Relaxed structures from a DFT study of one Bi atom on free-standing monolayer 1H-WS2 with a vacancy of one W and three of its S neighbours (cut from the upper face)

They can include metastable forms and reference structures, such as a clean host or a free molecule. Learned potentials proposed many of the starting structures, and made any amorphous part.

A slab (BiS51W26, net moment 1 μB), relaxed in r2SCAN+rVV10:
78
Lattice="14.2655 8.2362 0 -14.2655 8.2362 0 0 0 17" pbc="T T F"
S -3.159 1.851 6.71
S -4.772 4.606 6.732
S -1.6 4.577 6.697
S 1.624 4.571 6.706
S -6.365 7.338 6.746
S -3.188 7.331 6.729
S 0.004 7.313 6.714
S 3.199 7.311 6.728
S 9.529 7.31 6.742
S -11.111 10.024 6.732
S 1.608 10.045 6.705
S -1.595 10.059 6.72
S 4.778 10.058 6.728
S 7.928 10.069 6.738
S -3.191 12.784 6.737
S 0.052 12.82 6.702
S 3.184 12.825 6.712
S -7.945 4.597 6.752
S 4.772 4.571 6.758
S -9.572 7.333 6.753
S 6.367 7.317 6.752
S -7.936 10.081 6.761
S -4.768 10.068 6.752
S -6.328 12.814 6.768
S -1.508 15.519 6.893
S 0.036 1.518 7.247
W -1.57 2.797 8.235
W 4.739 2.748 8.322
W -4.752 2.777 8.284
W 1.609 2.799 8.255
W -6.353 5.511 8.305
W -3.17 5.506 8.295
W 0.007 5.474 8.272
W 3.181 5.497 8.31
W 6.351 5.494 8.323
W -7.951 8.244 8.31
W -4.766 8.239 8.309
W -1.585 8.23 8.28
W 1.601 8.223 8.276
W 4.771 8.235 8.302
W 7.949 8.242 8.312
W -11.116 8.268 8.335
W 11.103 8.293 8.275
W -6.342 10.983 8.326
W -3.168 10.968 8.308
W 0.018 10.956 8.263
W 3.184 10.97 8.274
W 6.343 10.989 8.301
W -1.576 13.646 8.277
W -4.731 13.729 8.323
W 1.611 13.658 8.302
W 4.717 13.745 8.31
S 1.154 15.71 9.173
S -3.126 1.895 9.828
S -1.555 4.565 9.844
S 0.008 7.307 9.83
S -1.559 10.049 9.848
S 1.594 10.047 9.832
S 0.014 12.774 9.842
S 3.08 1.848 9.889
S -7.943 4.59 9.864
S -4.757 4.597 9.857
S 1.561 4.574 9.859
S 4.757 4.579 9.883
S 7.938 4.582 9.885
S -6.359 7.332 9.875
S -3.163 7.325 9.859
S 3.176 7.327 9.862
S 6.359 7.332 9.876
S 9.57 7.343 9.873
S -9.572 7.36 9.881
S -7.942 10.07 9.881
S -4.751 10.062 9.88
S 4.76 10.068 9.859
S 7.941 10.087 9.859
S -3.146 12.808 9.884
S 3.143 12.791 9.87
Bi 12.922 7.487 10.303

A slab (BiS51W26, net moment 1 μB), relaxed in r2SCAN+rVV10:
78
Lattice="14.2655 8.2362 0 -14.2655 8.2362 0 0 0 17" pbc="T T F"
S -9.523 7.318 6.738
S -11.113 10.047 6.739
S 0.007 12.836 6.74
S 3.165 12.823 6.738
S -3.162 1.825 6.842
S -1.587 4.532 6.805
S -7.94 4.583 6.796
S -4.758 4.581 6.804
S 1.604 4.572 6.786
S 4.754 4.583 6.809
S 7.935 4.59 6.813
S -6.334 7.329 6.789
S -3.169 7.31 6.814
S -0.008 7.306 6.812
S 3.168 7.315 6.811
S 6.351 7.325 6.815
S 9.548 7.344 6.807
S -7.927 10.09 6.793
S -4.751 10.07 6.811
S -1.592 10.064 6.809
S 1.564 10.056 6.793
S 4.751 10.056 6.79
S 7.919 10.066 6.805
S -3.158 12.796 6.786
S 0.025 1.716 6.906
S -1.474 15.591 6.906
W 1.551 2.745 8.272
W -9.553 5.515 8.329
W -7.936 8.241 8.331
W -11.06 8.255 8.307
W 3.16 10.988 8.332
W 1.586 13.686 8.308
W -1.603 13.756 8.273
W -1.572 2.705 8.375
W 4.73 2.746 8.351
W -4.788 2.764 8.37
W -6.353 5.504 8.357
W -3.165 5.475 8.377
W -0.009 5.458 8.367
W 3.167 5.486 8.379
W 6.342 5.495 8.374
W 9.535 5.515 8.368
W -4.758 8.238 8.37
W -1.588 8.233 8.373
W 1.58 8.232 8.368
W 4.752 8.237 8.37
W 7.941 8.239 8.378
W 11.137 8.245 8.377
W -6.339 10.988 8.368
W -3.168 10.985 8.379
W -0.013 11.002 8.351
W 6.322 10.986 8.358
S -13.048 7.533 9.13
S 3.065 1.815 9.886
S -1.563 4.526 9.941
S 1.552 4.518 9.908
S -7.966 4.599 9.903
S -4.779 4.595 9.931
S 4.753 4.561 9.932
S 7.94 4.586 9.928
S -6.364 7.333 9.917
S -3.171 7.313 9.935
S -0.002 7.302 9.927
S 3.163 7.321 9.937
S 6.346 7.325 9.936
S 9.565 7.327 9.942
S -9.558 7.361 9.893
S -7.948 10.066 9.907
S -4.759 10.071 9.937
S -1.575 10.075 9.932
S 1.574 10.085 9.908
S 4.732 10.08 9.918
S 7.896 10.078 9.932
S 3.111 12.832 9.893
S -3.137 12.867 9.909
S -0.04 12.91 9.887
S -3.236 1.868 9.967
Bi -0.835 0.481 10.262

A slab (BiS51W26, net moment 1 μB), relaxed in r2SCAN+rVV10:
78
Lattice="14.2655 8.2362 0 -14.2655 8.2362 0 0 0 17" pbc="T T F"
Bi -12.813 7.403 6.631
S -1.64 4.625 7.139
S 9.435 7.342 7.138
S 11.06 10.085 7.101
S 3.184 1.906 7.184
S -7.965 4.599 7.228
S -4.801 4.586 7.22
S 4.731 4.623 7.239
S 7.869 4.589 7.222
S 1.595 4.653 7.17
S -6.384 7.336 7.234
S -3.223 7.34 7.228
S -9.553 7.354 7.186
S -0.04 7.36 7.222
S 3.142 7.37 7.238
S 6.296 7.357 7.228
S -7.965 10.103 7.235
S -4.812 10.065 7.238
S -1.638 10.063 7.237
S 1.533 10.082 7.233
S 4.72 10.097 7.233
S 7.892 10.101 7.219
S -3.236 12.762 7.168
S -0.06 12.766 7.181
S 3.12 12.834 7.185
S 0.06 1.644 7.531
S -1.413 15.593 7.503
W -1.601 2.791 8.613
W 11.044 8.223 8.612
W 1.584 2.861 8.69
W -0.035 5.499 8.745
W 9.483 5.516 8.744
W -11.113 8.331 8.728
W -1.692 13.674 8.683
W 1.494 13.699 8.725
W -4.747 2.74 8.753
W 4.72 2.797 8.8
W -9.576 5.529 8.764
W -6.379 5.504 8.792
W -3.203 5.497 8.773
W 3.14 5.544 8.8
W 6.308 5.533 8.795
W -4.803 8.242 8.804
W -1.637 8.242 8.794
W -7.974 8.263 8.785
W 1.546 8.264 8.798
W 4.725 8.275 8.804
W 7.902 8.261 8.773
W -6.384 11.001 8.799
W -3.231 10.981 8.799
W -0.063 10.988 8.797
W 3.122 11.011 8.783
W 6.309 11.008 8.791
S -12.98 7.494 9.902
S 11.264 9.966 10.239
S 3.038 1.895 10.325
S -1.588 4.514 10.282
S -7.985 4.61 10.34
S -4.77 4.556 10.335
S 1.517 4.599 10.33
S 7.909 4.619 10.339
S -0.045 7.312 10.338
S -9.598 7.357 10.325
S 9.559 7.352 10.282
S 7.933 10.089 10.335
S -3.225 12.86 10.327
S -0.125 12.899 10.319
S 3.094 12.871 10.322
S 4.723 4.624 10.366
S -6.398 7.33 10.359
S -3.212 7.308 10.358
S 3.134 7.363 10.369
S 6.329 7.364 10.358
S -7.974 10.087 10.36
S -4.807 10.076 10.369
S -1.641 10.071 10.364
S 1.541 10.101 10.358
S 4.716 10.113 10.358

A slab (BiS51W26, net moment 1 μB), relaxed in r2SCAN+rVV10:
78
Lattice="14.2655 8.2362 0 -14.2655 8.2362 0 0 0 17" pbc="T T F"
S -3.174 1.832 6.6
S -0.005 1.941 6.573
S -1.625 4.703 6.635
S 9.386 7.293 6.641
S 12.591 7.272 6.587
S 1.622 4.566 6.726
S -3.137 12.789 6.735
S 4.723 4.521 6.797
S -4.784 4.585 6.773
S -6.374 7.316 6.833
S 3.163 7.33 6.797
S 6.295 7.313 6.779
S -3.189 7.367 6.776
S 0.009 7.382 6.754
S -7.973 10.03 6.823
S -4.768 10.07 6.797
S -1.557 10.123 6.796
S 1.594 10.124 6.823
S 4.745 10.095 6.834
S 7.904 10.084 6.775
S -6.383 12.775 6.76
S -7.959 4.594 6.873
S -9.606 7.285 6.934
S -11.162 9.886 6.874
S 3.153 12.909 6.935
S 0.123 12.952 6.875
W -1.508 2.857 8.053
W 11.041 8.122 8.06
W -4.7 2.715 8.279
W 1.494 2.755 8.255
W -3.167 5.5 8.306
W 0 5.498 8.262
W 3.147 5.477 8.346
W 6.317 5.475 8.337
W 7.922 8.228 8.31
W -1.585 8.265 8.334
W -3.171 11.007 8.349
W -4.755 13.725 8.27
W -1.622 13.794 8.271
W -6.326 5.481 8.392
W -7.938 8.227 8.419
W -4.759 8.247 8.365
W 4.745 8.232 8.366
W 1.58 8.258 8.353
W -9.554 10.949 8.384
W -6.363 10.975 8.355
W 0.007 11.03 8.386
W 3.173 10.994 8.419
W 6.357 10.972 8.393
W 4.76 13.722 8.5
W -11.118 8.137 8.584
W 1.657 13.789 8.585
Bi 0.12 16.387 8.811
S -2.928 1.698 9.654
S -1.539 4.507 9.793
S 9.596 7.319 9.799
S 3.031 1.882 9.949
S -4.689 4.518 9.885
S 1.502 4.535 9.86
S 4.733 4.567 9.916
S 7.937 4.595 9.878
S -3.152 7.314 9.896
S -0.012 7.301 9.874
S 3.147 7.306 9.917
S 6.356 7.308 9.898
S 8.011 10.039 9.886
S -7.946 10.085 9.946
S -4.756 10.092 9.918
S -1.591 10.086 9.916
S 1.561 10.07 9.946
S -3.172 12.898 9.866
S -7.864 4.54 9.995
S -6.309 7.319 9.953
S 4.774 10.038 9.954
S -0.104 12.892 9.957
S -9.449 7.342 10.065
S 3.184 12.743 10.066
S 1.832 15.41 10.427

A slab (BiS51W26, net moment 1 μB), relaxed in r2SCAN+rVV10:
78
Lattice="14.2655 8.2362 0 -14.2655 8.2362 0 0 0 17" pbc="T T F"
S 3.172 1.833 6.844
S -0.01 1.849 6.932
S -1.627 4.612 6.932
S 1.62 4.679 6.878
S -9.404 7.301 6.878
S 3.18 12.758 6.931
S 1.596 15.541 6.93
S -4.762 4.58 7.006
S 4.769 4.568 7
S 7.925 4.576 7.036
S -6.315 7.328 7.009
S -3.179 7.335 7.019
S 3.187 7.341 7.009
S 6.339 7.314 7.034
S 9.487 7.316 6.981
S -0.008 7.36 6.987
S -7.926 10.083 7
S -4.763 10.07 7.034
S -1.598 10.071 7.015
S 1.584 10.06 7.006
S 4.762 10.053 7.019
S 7.922 10.054 7.015
S 11.065 10.076 6.955
S -3.187 12.796 6.981
S -0.008 12.782 6.955
S 6.37 12.787 6.987
S 12.736 7.354 7.073
W 1.517 2.829 8.299
W -11.057 8.136 8.299
W -1.548 2.787 8.423
W 1.639 13.739 8.422
W 4.695 2.712 8.517
W -0.005 5.487 8.499
W 3.166 5.487 8.545
W -7.931 8.236 8.545
W 11.056 8.262 8.504
W -1.583 13.682 8.504
W 4.749 13.725 8.499
W -4.757 2.752 8.562
W -6.34 5.495 8.567
W -3.167 5.49 8.566
W 6.329 5.481 8.59
W 9.537 5.507 8.575
W -4.756 8.239 8.593
W -1.588 8.243 8.575
W 1.588 8.236 8.567
W 4.756 8.235 8.593
W 7.932 8.231 8.588
W -6.355 10.978 8.59
W -3.172 10.991 8.588
W 0.005 10.979 8.562
W 3.17 10.986 8.566
W 6.343 10.977 8.575
Bi 13.752 7.943 9.485
S 2.895 1.672 9.924
S 1.538 4.493 10.028
S -9.606 7.323 10.027
S -3.075 1.849 10.07
S -1.531 4.522 10.076
S 4.709 4.52 10.115
S -7.952 4.595 10.108
S -4.753 4.575 10.132
S 7.933 4.581 10.144
S -6.366 7.324 10.135
S -3.161 7.31 10.146
S 0.003 7.289 10.108
S 3.159 7.298 10.136
S 9.572 7.339 10.131
S -7.997 10.056 10.115
S -1.576 10.076 10.144
S 1.585 10.07 10.132
S 4.749 10.081 10.145
S 7.937 10.071 10.143
S -3.124 12.858 10.131
S 0.063 12.887 10.07
S 3.15 12.887 10.075
S 6.341 7.312 10.156
S -4.763 10.073 10.156
